Relaxed structures: Ga5N3Se3

In Ga5N3Se3, a fraction x of the Se atoms was replaced by S. Every composition used one cell of 11 atoms with 3 of these sites, and the atoms and the lattice relaxed.

Ga5N3Se2S (Pmm2), relaxed in PBEsol (VASP):
{"group": "Pmm2", "cell": {"a": 3.419, "b": 10.391, "c": 4.822}, "sites": [["Ga", "1a", 0, 0, 0.9727], ["Ga", "2g", 0, 0.3143, 0.0552], ["Ga", "2h", 0.5, 0.1421, 0.4703], ["N", "1c", 0.5, 0, 0.7396], ["N", "2g", 0, 0.1455, 0.2432], ["S", "1b", 0, 0.5, 0.2961], ["Se", "2h", 0.5, 0.3409, 0.7173]]}

Ga5N3SeS2 (Pmm2), relaxed in PBEsol (VASP):
{"group": "Pmm2", "cell": {"a": 3.359, "b": 10.51, "c": 4.768}, "sites": [["Ga", "1a", 0, 0, 0.9748], ["Ga", "2g", 0, 0.3105, 0.042], ["Ga", "2h", 0.5, 0.1416, 0.471], ["N", "1c", 0.5, 0, 0.7389], ["N", "2g", 0, 0.1458, 0.2416], ["S", "2h", 0.5, 0.3256, 0.7236], ["Se", "1b", 0, 0.5, 0.3105]]}

Ga5N3S3 (Pmm2), relaxed in PBEsol (VASP):
{"group": "Pmm2", "cell": {"a": 3.356, "b": 10.217, "c": 4.757}, "sites": [["Ga", "1a", 0, 0, 0.9756], ["Ga", "2g", 0, 0.3192, 0.0422], ["Ga", "2h", 0.5, 0.1464, 0.4732], ["N", "1c", 0.5, 0, 0.7398], ["N", "2g", 0, 0.1497, 0.2425], ["S", "1b", 0, 0.5, 0.3001], ["S", "2h", 0.5, 0.3348, 0.7246]]}
